Relaxed structures from a DFT study of NH3 adsorbed on α-cristobalite SiO2(101) with 4.9 Si-CH3 per nm²

They can include metastable forms and reference structures, such as a clean host or a free molecule. Learned potentials proposed many of the starting structures, and made any amorphous part.

A slab (C8H35NO56Si32), relaxed in r2SCAN+rVV10 with the first 40 atoms held:
132
Lattice="12.8567 0 0 -2.0524 12.6918 0 0 0 26" pbc="T T F"
H 7.08 2.814 5
H 3.353 5.987 5
H -0.375 9.16 5
H 8.755 12.333 5
H 1.73 0.184 5.474
H 10.859 3.357 5.474
H 7.132 6.53 5.474
H 3.405 9.703 5.474
O 5.86 1.102 6.332
O 2.133 4.275 6.332
O 11.262 7.448 6.332
O 7.535 10.621 6.332
Si 6.589 2.542 6.355
Si 2.862 5.715 6.355
Si -0.866 8.888 6.355
Si 8.264 12.061 6.355
Si 2.254 0.294 6.843
O 9.267 0.518 6.773
Si 11.383 3.467 6.843
O 5.539 3.691 6.773
Si 7.656 6.64 6.843
O 1.812 6.864 6.773
Si 3.929 9.813 6.843
O 10.941 10.037 6.773
O 0 2.816 6.898
O 9.129 5.989 6.898
O 5.402 9.162 6.898
O 1.675 12.335 6.898
Si 5.232 0.017 7.345
O 2.383 1.84 7.29
Si 1.505 3.19 7.345
O 11.512 5.013 7.29
Si 10.634 6.363 7.345
O 7.785 8.186 7.29
Si 6.907 9.536 7.345
O 4.058 11.358 7.29
O 7.806 2.577 7.414
O 4.078 5.75 7.414
O 0.351 8.923 7.414
O 9.48 12.096 7.414
Si 9.104 1.719 7.842
Si 5.375 4.893 7.841
Si 1.649 8.066 7.841
Si 10.777 11.239 7.844
O 10.408 2.673 7.866
O 6.681 5.845 7.865
O 2.953 9.019 7.865
O -0.773 12.19 7.865
O 5.271 0.632 8.841
O 1.547 3.823 8.835
O 10.684 6.969 8.841
O 6.946 10.154 8.84
O 8.907 1.117 9.325
O 5.159 4.296 9.321
O 1.436 7.469 9.322
O 10.56 10.655 9.331
Si 4.738 0.364 10.34
O 0.257 2.104 10.312
Si 1.005 3.537 10.326
Si 10.139 6.718 10.338
Si 6.413 9.886 10.34
O 9.369 5.301 10.385
O 5.66 8.459 10.369
O 1.934 11.628 10.372
O 9.122 7.906 10.725
Si 9.54 1.282 10.8
O 3.702 1.527 10.763
O 7.266 3.764 10.826
Si 5.804 4.449 10.792
O -0.034 4.689 10.774
O 3.547 6.944 10.829
Si 2.082 7.619 10.793
O -0.191 10.12 10.834
Si -1.653 10.801 10.804
O 5.381 11.053 10.762
O 11.005 0.607 10.881
O 9.685 2.835 11.224
O 5.963 6 11.226
O 2.225 9.17 11.233
O -1.496 12.352 11.249
Si 12.511 1.01 11.349
O 5.955 0.406 11.407
O 2.212 3.559 11.407
Si 8.75 4.16 11.357
O 11.35 6.744 11.412
Si 5.037 7.332 11.354
O 7.627 9.923 11.41
Si 1.302 10.503 11.355
O 8.571 0.521 11.847
O 4.829 3.702 11.838
O 1.112 6.86 11.835
Si 3.535 2.723 11.85
Si -0.192 5.895 11.854
Si 8.938 9.065 11.851
O 10.231 10.057 11.858
Si 5.21 12.242 11.857
C 12.531 1.68 13.073
C 8.665 4.691 13.122
C 4.962 7.9 13.108
C 1.218 11.077 13.106
H 0.472 2.412 13.209
H 4.13 8.595 13.232
H 0.41 11.803 13.212
H 8.11 12.05 13.216
H 11.584 2.179 13.289
H 7.808 5.351 13.271
H 9.558 5.225 13.449
H 5.872 8.408 13.43
H 2.14 11.553 13.442
C 8.755 8.351 13.534
C 3.361 2.09 13.57
C -0.372 5.285 13.582
H 7.991 7.573 13.553
H 4.227 10.865 13.646
C 5.022 11.607 13.572
H 2.534 1.388 13.673
H 11.696 4.54 13.681
H 12.668 0.888 13.81
H 8.531 3.82 13.766
H 4.79 7.051 13.773
H 9.698 7.899 13.848
H 1.005 10.236 13.771
H 4.279 1.577 13.868
H 0.563 4.833 13.918
H 5.954 11.147 13.908
H 9.448 11.432 13.887
N 8.487 11.687 14.086
H 8.481 9.131 14.246
H 3.197 2.915 14.267
H -0.6 6.116 14.253
H 4.788 12.425 14.258
H 8.513 12.465 14.735

A slab (C8H35NO56Si32), relaxed in r2SCAN+rVV10 with the first 40 atoms held:
132
Lattice="12.8567 0 0 -2.0524 12.6918 0 0 0 26" pbc="T T F"
H 7.08 2.814 5
H 3.353 5.987 5
H -0.375 9.16 5
H 8.755 12.333 5
H 1.73 0.184 5.474
H 10.859 3.357 5.474
H 7.132 6.53 5.474
H 3.405 9.703 5.474
O 5.86 1.102 6.332
O 2.133 4.275 6.332
O 11.262 7.448 6.332
O 7.535 10.621 6.332
Si 6.589 2.542 6.355
Si 2.862 5.715 6.355
Si -0.866 8.888 6.355
Si 8.264 12.061 6.355
Si 2.254 0.294 6.843
O 9.267 0.518 6.773
Si 11.383 3.467 6.843
O 5.539 3.691 6.773
Si 7.656 6.64 6.843
O 1.812 6.864 6.773
Si 3.929 9.813 6.843
O 10.941 10.037 6.773
O 0 2.816 6.898
O 9.129 5.989 6.898
O 5.402 9.162 6.898
O 1.675 12.335 6.898
Si 5.232 0.017 7.345
O 2.383 1.84 7.29
Si 1.505 3.19 7.345
O 11.512 5.013 7.29
Si 10.634 6.363 7.345
O 7.785 8.186 7.29
Si 6.907 9.536 7.345
O 4.058 11.358 7.29
O 7.806 2.577 7.414
O 4.078 5.75 7.414
O 0.351 8.923 7.414
O 9.48 12.096 7.414
Si 9.103 1.719 7.842
Si 5.375 4.893 7.84
Si 1.649 8.066 7.841
Si 10.778 11.239 7.842
O 10.408 2.673 7.865
O 6.681 5.845 7.865
O 2.954 9.017 7.865
O -0.775 12.193 7.864
O 5.275 0.637 8.839
O 1.55 3.804 8.842
O 10.674 6.979 8.841
O 6.952 10.153 8.841
O 8.891 1.122 9.323
O 5.162 4.293 9.32
O 1.438 7.469 9.324
O 10.574 10.637 9.322
Si 4.736 0.367 10.336
Si 1.013 3.542 10.34
Si 10.139 6.717 10.339
Si 6.411 9.888 10.338
O 0.245 2.124 10.373
O 9.387 5.29 10.374
O 5.653 8.464 10.36
O 1.925 11.635 10.354
O 10.999 0.593 10.831
Si 9.536 1.275 10.794
O 3.709 1.538 10.76
O 7.274 3.767 10.824
Si 5.811 4.45 10.789
O -0.01 4.72 10.753
O 3.546 6.944 10.84
Si 2.088 7.635 10.791
O 9.11 7.885 10.762
O -0.177 10.114 10.845
Si -1.637 10.798 10.793
O 5.381 11.057 10.756
O 9.692 2.828 11.225
O 5.969 6.004 11.213
O 2.242 9.184 11.222
O -1.485 12.354 11.213
Si 5.042 7.333 11.348
O 5.947 0.399 11.412
Si 12.489 0.984 11.351
O 2.222 3.572 11.417
Si 8.762 4.156 11.351
O 11.355 6.754 11.41
O 7.62 9.916 11.417
Si 1.315 10.516 11.361
O 8.562 0.53 11.843
O 4.838 3.71 11.842
Si -0.185 5.908 11.844
O 1.114 6.887 11.848
O 10.237 10.06 11.84
Si 3.544 2.729 11.853
Si 8.945 9.08 11.852
Si 5.212 12.245 11.853
C 12.416 1.539 13.11
C 8.678 4.72 13.106
C 4.99 7.894 13.105
C 1.268 11.099 13.108
H 11.575 2.222 13.246
H 7.85 5.422 13.225
H 4.149 8.572 13.262
H 0.352 11.667 13.285
H 2.111 11.749 13.347
H 0.466 2.055 13.428
H 9.59 5.222 13.433
H 5.9 8.415 13.404
C 3.372 2.091 13.571
H 11.715 4.493 13.621
C -0.369 5.258 13.559
C 8.786 8.437 13.57
C 5.034 11.597 13.566
H 2.596 1.331 13.655
H 7.995 7.693 13.666
H 4.217 10.882 13.66
H 12.261 0.681 13.769
H 8.497 3.871 13.769
H 4.86 7.033 13.765
H 1.296 10.25 13.796
H 4.315 1.643 13.893
H 0.571 4.813 13.894
H 9.725 7.969 13.872
H 5.958 11.096 13.867
H 1.736 7.483 13.953
H 3.135 2.903 14.262
H -0.629 6.06 14.253
H 8.578 9.25 14.269
H 4.854 12.413 14.269
N 1.924 7.972 14.823
H 2.774 7.575 15.205
H 1.178 7.726 15.462

A slab (C8H35NO56Si32), relaxed in r2SCAN+rVV10 with the first 40 atoms held:
132
Lattice="12.8567 0 0 -2.0524 12.6918 0 0 0 26" pbc="T T F"
H 7.08 2.814 5
H 3.353 5.987 5
H -0.375 9.16 5
H 8.755 12.333 5
H 1.73 0.184 5.474
H 10.859 3.357 5.474
H 7.132 6.53 5.474
H 3.405 9.703 5.474
O 5.86 1.102 6.332
O 2.133 4.275 6.332
O 11.262 7.448 6.332
O 7.535 10.621 6.332
Si 6.589 2.542 6.355
Si 2.862 5.715 6.355
Si -0.866 8.888 6.355
Si 8.264 12.061 6.355
Si 2.254 0.294 6.843
O 9.267 0.518 6.773
Si 11.383 3.467 6.843
O 5.539 3.691 6.773
Si 7.656 6.64 6.843
O 1.812 6.864 6.773
Si 3.929 9.813 6.843
O 10.941 10.037 6.773
O 0 2.816 6.898
O 9.129 5.989 6.898
O 5.402 9.162 6.898
O 1.675 12.335 6.898
Si 5.232 0.017 7.345
O 2.383 1.84 7.29
Si 1.505 3.19 7.345
O 11.512 5.013 7.29
Si 10.634 6.363 7.345
O 7.785 8.186 7.29
Si 6.907 9.536 7.345
O 4.058 11.358 7.29
O 7.806 2.577 7.414
O 4.078 5.75 7.414
O 0.351 8.923 7.414
O 9.48 12.096 7.414
Si 9.104 1.719 7.842
Si 5.375 4.893 7.841
Si 1.649 8.066 7.841
Si 10.777 11.239 7.843
O 10.408 2.674 7.866
O 6.681 5.845 7.865
O 2.953 9.019 7.865
O -0.773 12.19 7.865
O 5.27 0.632 8.841
O 1.548 3.822 8.835
O 10.683 6.97 8.841
O 6.947 10.154 8.84
O 8.908 1.117 9.326
O 5.159 4.296 9.321
O 1.437 7.469 9.322
O 10.56 10.654 9.33
Si 4.738 0.366 10.34
O 0.255 2.107 10.313
Si 1.005 3.538 10.326
Si 10.139 6.719 10.338
Si 6.413 9.887 10.34
O 9.369 5.301 10.385
O 5.659 8.462 10.369
O 1.933 11.631 10.375
O 9.122 7.907 10.728
Si 9.54 1.283 10.801
O 3.703 1.53 10.762
O 7.266 3.765 10.828
Si 5.804 4.451 10.792
O -0.033 4.692 10.772
O 3.547 6.944 10.829
Si 2.082 7.62 10.793
O -0.19 10.12 10.833
Si -1.653 10.802 10.803
O 5.381 11.056 10.759
O 11.006 0.608 10.882
O 9.685 2.836 11.225
O 5.964 6.002 11.224
O 2.226 9.172 11.232
O -1.495 12.353 11.246
Si 12.512 1.01 11.349
O 5.955 0.409 11.406
O 2.211 3.56 11.407
Si 8.75 4.161 11.358
O 11.35 6.746 11.412
Si 5.037 7.333 11.354
O 7.627 9.925 11.41
Si 1.302 10.503 11.355
O 8.571 0.521 11.848
O 4.828 3.706 11.838
O 1.112 6.863 11.836
Si 3.536 2.725 11.85
Si -0.191 5.897 11.854
Si 8.938 9.067 11.852
O 10.231 10.059 11.858
Si 5.209 12.243 11.856
C 12.534 1.676 13.075
C 8.667 4.695 13.122
C 4.963 7.9 13.108
C 1.216 11.074 13.108
H 0.474 2.409 13.211
H 4.128 8.592 13.234
H 0.398 11.789 13.218
H 11.586 2.172 13.295
H 7.813 5.358 13.27
H 8.073 12.11 13.266
H 9.562 5.226 13.448
H 5.871 8.412 13.428
H 2.132 11.564 13.441
C 8.754 8.36 13.538
C 3.362 2.09 13.569
C -0.372 5.284 13.58
H 7.989 7.584 13.562
H 4.217 10.867 13.638
C 5.017 11.603 13.569
H 2.541 1.381 13.67
H 11.698 4.536 13.677
H 12.674 0.882 13.809
H 8.529 3.825 13.768
H 4.796 7.05 13.774
H 1.018 10.23 13.772
H 4.284 1.586 13.87
H 0.565 4.833 13.915
H 9.697 7.907 13.854
H 5.945 11.134 13.903
H 9.426 11.442 13.858
N 8.477 11.705 14.105
H 8.483 9.143 14.247
H 3.19 2.913 14.266
H -0.602 6.113 14.253
H 4.789 12.419 14.259
H 8.548 12.457 14.781

A slab (C8H35NO56Si32), relaxed in r2SCAN+rVV10 with the first 40 atoms held:
132
Lattice="12.8567 0 0 -2.0524 12.6918 0 0 0 26" pbc="T T F"
H 7.08 2.814 5
H 3.353 5.987 5
H -0.375 9.16 5
H 8.755 12.333 5
H 1.73 0.184 5.474
H 10.859 3.357 5.474
H 7.132 6.53 5.474
H 3.405 9.703 5.474
O 5.86 1.102 6.332
O 2.133 4.275 6.332
O 11.262 7.448 6.332
O 7.535 10.621 6.332
Si 6.589 2.542 6.355
Si 2.862 5.715 6.355
Si -0.866 8.888 6.355
Si 8.264 12.061 6.355
Si 2.254 0.294 6.843
O 9.267 0.518 6.773
Si 11.383 3.467 6.843
O 5.539 3.691 6.773
Si 7.656 6.64 6.843
O 1.812 6.864 6.773
Si 3.929 9.813 6.843
O 10.941 10.037 6.773
O 0 2.816 6.898
O 9.129 5.989 6.898
O 5.402 9.162 6.898
O 1.675 12.335 6.898
Si 5.232 0.017 7.345
O 2.383 1.84 7.29
Si 1.505 3.19 7.345
O 11.512 5.013 7.29
Si 10.634 6.363 7.345
O 7.785 8.186 7.29
Si 6.907 9.536 7.345
O 4.058 11.358 7.29
O 7.806 2.577 7.414
O 4.078 5.75 7.414
O 0.351 8.923 7.414
O 9.48 12.096 7.414
Si 9.103 1.719 7.841
Si 5.376 4.893 7.841
Si 1.648 8.066 7.84
Si 10.778 11.239 7.841
O 10.408 2.673 7.865
O 6.68 5.846 7.865
O 2.954 9.018 7.865
O -0.774 12.192 7.865
O 5.273 0.629 8.843
O 1.55 3.807 8.841
O 10.676 6.979 8.841
O 6.953 10.156 8.841
O 8.892 1.119 9.321
O 5.164 4.294 9.321
O 1.436 7.47 9.323
O 10.568 10.637 9.32
Si 4.747 0.351 10.343
Si 1.022 3.527 10.34
Si 10.15 6.704 10.341
O 5.68 8.442 10.347
Si 6.425 9.874 10.339
O 0.272 2.1 10.36
O 9.405 5.273 10.369
O 1.951 11.612 10.371
O 11.012 0.586 10.814
Si 9.547 1.264 10.789
O 3.711 1.512 10.774
O 7.284 3.76 10.813
Si 5.819 4.437 10.789
O -0.014 4.687 10.772
O 3.558 6.938 10.815
Si 2.094 7.617 10.788
O 9.116 7.862 10.775
O -0.171 10.104 10.816
Si -1.634 10.786 10.788
O 5.384 11.028 10.776
O 9.698 2.815 11.229
O 5.971 5.988 11.229
O 2.239 9.16 11.247
O -1.479 12.337 11.221
Si 12.501 0.973 11.343
Si 8.771 4.146 11.347
Si 5.051 7.323 11.335
O 5.967 0.391 11.408
O 2.236 3.561 11.411
O 11.372 6.741 11.405
O 7.634 9.902 11.414
Si 1.312 10.496 11.362
O 8.583 0.507 11.837
O 4.853 3.684 11.838
O 1.135 6.849 11.84
O 10.251 10.039 11.836
Si 3.552 2.713 11.856
Si -0.177 5.888 11.852
Si 8.956 9.064 11.859
Si 5.227 12.233 11.856
C 12.417 1.546 13.095
C 8.681 4.715 13.1
C 4.971 7.918 13.08
C 1.218 11.075 13.108
H 11.586 2.244 13.214
H 7.852 5.416 13.214
H 4.204 8.691 13.157
H 0.375 11.76 13.217
H 0.471 2.052 13.417
H 9.591 5.219 13.429
H 5.913 8.347 13.422
H 2.118 11.606 13.423
C 3.38 2.088 13.579
C -0.357 5.271 13.578
C 8.796 8.436 13.582
C 5.05 11.611 13.58
H 2.583 1.35 13.676
H 11.716 4.519 13.667
H 8.014 7.684 13.683
H 4.214 10.92 13.689
H 12.242 0.699 13.762
H 8.499 3.869 13.765
H 4.699 7.1 13.751
H 1.059 10.231 13.785
H 4.313 1.615 13.892
H 0.58 4.817 13.91
H 1.636 7.524 13.937
H 9.74 7.982 13.892
H 5.961 11.09 13.879
H 3.174 2.909 14.268
H -0.595 6.095 14.255
H 8.579 9.254 14.271
H 4.896 12.443 14.272
N 1.643 7.913 14.875
H 2.587 8.237 15.049
H 1.487 7.14 15.51

A slab (C8H32O56Si32), relaxed in r2SCAN+rVV10 with the first 40 atoms held:
128
Lattice="12.8567 0 0 -2.0524 12.6918 0 0 0 26" pbc="T T F"
H 7.08 2.814 5
H 3.353 5.987 5
H -0.375 9.16 5
H 8.755 12.333 5
H 1.73 0.184 5.474
H 10.859 3.357 5.474
H 7.132 6.53 5.474
H 3.405 9.703 5.474
O 5.86 1.102 6.332
O 2.133 4.275 6.332
O 11.262 7.448 6.332
O 7.535 10.621 6.332
Si 6.589 2.542 6.355
Si 2.862 5.715 6.355
Si -0.866 8.888 6.355
Si 8.264 12.061 6.355
Si 2.254 0.294 6.843
O 9.267 0.518 6.773
Si 11.383 3.467 6.843
O 5.539 3.691 6.773
Si 7.656 6.64 6.843
O 1.812 6.864 6.773
Si 3.929 9.813 6.843
O 10.941 10.037 6.773
O 0 2.816 6.898
O 9.129 5.989 6.898
O 5.402 9.162 6.898
O 1.675 12.335 6.898
Si 5.232 0.017 7.345
O 2.383 1.84 7.29
Si 1.505 3.19 7.345
O 11.512 5.013 7.29
Si 10.634 6.363 7.345
O 7.785 8.186 7.29
Si 6.907 9.536 7.345
O 4.058 11.358 7.29
O 7.806 2.577 7.414
O 4.078 5.75 7.414
O 0.351 8.923 7.414
O 9.48 12.096 7.414
Si 9.103 1.72 7.841
Si 5.375 4.893 7.841
Si 1.648 8.066 7.841
Si 10.778 11.239 7.841
O 10.408 2.672 7.865
O 6.68 5.846 7.865
O 2.953 9.018 7.865
O -0.774 12.191 7.865
O 5.276 0.632 8.841
O 1.548 3.805 8.842
O 10.678 6.979 8.842
O 6.951 10.152 8.841
O 8.891 1.121 9.322
O 5.164 4.294 9.321
O 1.437 7.467 9.321
O 10.566 10.64 9.322
Si 4.744 0.363 10.341
Si 1.017 3.536 10.341
Si 10.146 6.709 10.34
Si 6.419 9.882 10.34
O 0.263 2.11 10.367
O 9.392 5.283 10.365
O 5.664 8.456 10.364
O 1.937 11.63 10.367
O 11.006 0.59 10.819
Si 9.543 1.273 10.79
O 3.712 1.53 10.766
O 7.279 3.764 10.82
Si 5.816 4.446 10.789
O -0.016 4.701 10.765
O 3.552 6.937 10.821
Si 2.089 7.619 10.789
O 9.114 7.874 10.766
O -0.176 10.109 10.821
Si -1.639 10.792 10.79
O 5.387 11.047 10.766
O 9.698 2.824 11.223
O 5.971 5.998 11.222
O 2.244 9.171 11.222
O -1.484 12.343 11.223
Si 12.494 0.979 11.347
Si 8.768 4.153 11.346
Si 5.041 7.326 11.346
Si 1.313 10.499 11.347
O 5.957 0.395 11.413
O 2.229 3.568 11.414
O 11.358 6.74 11.414
O 7.631 9.913 11.414
O 8.574 0.525 11.841
O 4.846 3.7 11.841
O 1.119 6.872 11.84
O 10.248 10.044 11.84
Si 3.549 2.725 11.854
Si -0.178 5.897 11.854
Si 8.951 9.07 11.854
Si 5.223 12.243 11.854
C 12.408 1.547 13.1
C 8.686 4.722 13.1
C 4.959 7.895 13.099
C 1.23 11.066 13.101
H 11.598 2.27 13.21
H 7.859 5.425 13.217
H 4.13 8.596 13.218
H 0.396 11.759 13.223
H 0.473 2.023 13.436
H 9.598 5.223 13.424
H 5.871 8.399 13.423
H 2.138 11.577 13.423
C 3.38 2.088 13.573
C -0.344 5.26 13.573
C 8.784 8.434 13.574
C 5.054 11.606 13.573
H 2.587 1.347 13.665
H 11.702 4.538 13.674
H 7.979 7.706 13.672
H 4.251 10.877 13.669
H 12.197 0.703 13.761
H 8.503 3.875 13.765
H 4.78 7.048 13.765
H 1.061 10.216 13.767
H 4.316 1.617 13.882
H 0.584 4.767 13.871
H 9.714 7.948 13.875
H 5.985 11.122 13.877
H 3.171 2.903 14.268
H -0.527 6.08 14.271
H 8.594 9.253 14.271
H 4.859 12.424 14.27
